Relaxed structures from a DFT study of these cases:
- bulk wurtzite Al0.67Sc0.33N; ordered alloy with zigzag chains of the rarer cation, stress-free
- bulk fluorite-type CoSi2; stress-free
- a shorted capacitor of wurtzite Al0.67Sc0.33N (0001) between Si-ended CoSi2(111) electrodes; 8 cation planes thick, ordered alloy with zigzag chains of the rarer cation, fluorite-type CoSi2 strained to fit the film, abrupt single-domain model

They can include metastable forms, forms that only their symmetry keeps from distorting, and reference structures, such as a clean host or a free molecule. Many lattices were held, and may come from another functional. Learned potentials proposed many of the starting structures, and made any amorphous part.

A periodic stack of film and electrode (48 Al, 21 Co, 72 N, 24 Sc and 42 Si atoms), relaxed in r2SCAN+rVV10 with its third lattice vector free:
207
Lattice="0 9.8101 0 -8.4546 4.9051 0 -3.6322 -0.6034 29.6695" pbc="T T T"
N -6.488 4.956 0.143
Al -5.659 6.573 0.073
Al -5.623 3.37 0.207
N -8.464 11.812 1.735
N -2.929 1.762 1.844
N -8.545 8.081 1.815
N -2.832 8.148 1.793
N -5.589 6.877 1.91
N -0.279 0.136 2.016
N -5.605 3.151 2.022
N -2.964 4.973 2.022
N -6.077 9.904 1.96
Sc -6.639 5.014 2.289
Sc -3.966 9.838 2.34
Al -1.134 1.733 2.446
Sc -0.892 5.052 2.367
Al -3.815 6.667 2.445
Al -1.069 8.299 2.418
Al -3.824 3.297 2.494
Al -6.753 8.208 2.468
Al -6.736 11.594 2.488
N -1.174 1.875 4.329
N -3.932 6.764 4.328
N -6.8 8.11 4.339
N -1.15 8.123 4.308
N -3.929 3.223 4.371
N -6.8 11.674 4.359
N -0.873 5.006 4.505
N -3.787 9.886 4.504
N -6.548 4.999 4.569
Sc -8.627 5.004 4.821
Sc -2.963 4.995 4.848
Al -2.942 1.745 4.945
Al -5.733 3.32 4.918
Al -5.726 6.671 4.92
Al -8.575 8.209 4.943
Al -2.926 8.226 4.932
Sc -5.864 9.893 4.903
Al -8.568 11.6 4.96
N -2.858 1.845 6.828
N -5.661 3.202 6.813
N -5.654 6.793 6.81
N -8.494 8.115 6.822
N -2.848 8.128 6.814
N -8.493 11.685 6.833
N -8.718 4.995 7.001
N -3.064 4.994 7.006
N -5.915 9.899 7.042
Sc -6.623 4.997 7.286
Al -1.074 1.761 7.417
Al -3.884 3.312 7.41
Sc -0.987 4.994 7.36
Al -3.88 6.674 7.414
Al -6.714 8.209 7.431
Al -1.073 8.229 7.419
Sc -3.824 9.89 7.36
Al -6.711 11.59 7.433
N -1.147 1.87 9.296
N -3.96 3.22 9.293
N -3.961 6.772 9.294
N -6.789 8.119 9.31
N -1.149 8.118 9.296
N -6.786 11.682 9.313
N -6.548 4.998 9.483
N -9.373 9.899 9.518
N -3.745 9.897 9.529
Sc -8.638 4.992 9.806
Sc -3.01 4.997 9.844
Sc -5.838 9.899 9.838
Al -2.922 1.781 9.9
Al -5.738 3.319 9.893
Al -5.74 6.676 9.896
Al -8.567 8.211 9.915
Al -2.921 8.207 9.907
Al -8.566 11.588 9.912
N -2.84 1.887 11.772
N -5.656 3.213 11.772
N -5.663 6.79 11.775
N -8.486 8.111 11.793
N -2.839 8.099 11.778
N -8.483 11.684 11.788
N -8.732 4.984 11.973
N -3.082 5.004 12.028
N -5.902 9.901 12.045
Sc -6.628 5 12.266
Sc -9.433 9.902 12.315
Sc -3.775 9.896 12.251
Al -3.888 3.303 12.403
Al -9.53 6.668 12.397
Al -3.901 6.698 12.416
Al -6.717 8.201 12.4
Al -6.712 11.608 12.387
Al -9.532 13.112 12.411
N -3.962 3.188 14.279
N -9.615 6.759 14.271
N -3.991 6.82 14.297
N -6.801 8.121 14.291
N -6.777 11.706 14.268
N -9.613 12.994 14.294
N -6.534 5.01 14.383
N -3.726 9.89 14.393
N -9.351 9.898 14.491
Sc -5.793 9.912 14.61
Sc -3.018 5.014 14.71
Sc -8.62 4.972 14.762
Al -2.936 1.73 14.889
Al -5.743 3.353 14.861
Al -5.767 6.668 14.895
Al -8.584 8.194 14.879
Al -2.934 8.246 14.939
Al -8.536 11.58 14.909
N -5.657 3.302 16.729
N -2.875 1.816 16.781
N -3.107 5.023 16.813
N -5.736 6.772 16.785
N -8.558 8.058 16.768
N -2.869 8.146 16.845
N -8.416 11.64 16.804
N -8.725 4.934 16.859
Sc -9.494 9.892 17.2
Al -3.872 3.352 17.27
Al -9.548 6.548 17.375
Al -3.931 6.662 17.378
Al -6.8 8.172 17.389
Sc -6.696 5 17.453
Al -6.622 11.685 17.477
Al -9.48 13.101 17.46
Sc -3.825 9.926 17.65
Si -6.03 9.408 19.437
Si -7.321 3.249 19.602
Si -3.571 2.597 19.744
Co -5.643 1.766 19.79
Si -4.751 5.906 19.765
Si -8.363 6.644 19.768
Si -10.816 13.8 19.757
Si -9.752 10.152 19.876
Co -4.359 8.092 20.136
Co -9.335 12.33 20.17
Co -10.422 6.074 20.286
Co -7.994 8.77 20.334
Co -6.794 5.22 20.369
Co -3.244 4.55 20.697
Si -7.606 10.907 20.657
Si -4.098 10.259 20.939
Si -6.342 7.353 21.062
Si -5.277 3.755 21.222
Si -8.843 4.57 21.167
Si -2.787 6.708 21.218
Si -9.991 8.114 21.277
N -7.572 11.484 22.32
Si -4.357 8.144 22.49
Si -10.425 6 22.617
Si -7.937 8.728 22.611
Si -6.812 5.192 22.687
Si -9.159 12.319 22.663
Si -5.848 1.892 22.806
Si -3.248 4.638 22.89
Co -4.097 0.484 23.163
Co -6.3 7.312 23.314
Co -8.87 4.547 23.488
Co -11.282 11.673 23.535
Co -9.876 8.227 23.673
Co -5.317 3.817 23.828
Si -3.505 2.467 24.01
Si -8.336 6.625 24.043
Si -5.933 9.388 24.014
Co -7.743 10.675 24.049
Si -10.981 13.827 24.243
Si -4.879 5.98 24.384
Si -7.442 3.21 24.648
Si -9.85 10.366 24.607
Si -4.222 0.584 25.504
Si -6.58 7.523 25.634
Si -9.108 4.818 25.843
Si -11.555 11.86 25.837
Si -10.396 8.419 25.941
Co -3.998 2.725 26.106
Si -5.7 4.123 26.139
Co -8.708 7.071 26.164
Co -6.336 9.723 26.151
Si -8.035 11.146 26.24
Co -11.185 4.234 26.545
Co -5.115 6.203 26.712
Co -10.091 10.376 26.998
Co -7.613 3.346 27.124
Si -4.764 8.41 27.126
Si -10.77 6.414 27.21
Si -5.619 1.774 27.25
Si -7.36 5.741 27.325
Si -8.106 9.01 27.345
Si -3.692 4.558 27.367
Si -9.836 12.568 27.399
N -4.853 7.639 28.813
N -10.305 11.377 28.837
N -5.07 1.422 28.929
N -10.578 7.063 28.926
N -7.585 2.692 29.143
N -7.513 6.063 29.082
N -4.036 4.45 29.179
N -7.663 9.177 29.181
Sc -12.044 4.578 29.364
Sc -9.833 9.236 29.441
Sc -6.396 4.289 29.453
Al -3.655 6.308 29.521
Al -3.792 2.622 29.617
Al -6.598 7.631 29.601
Al -6.765 10.901 29.646
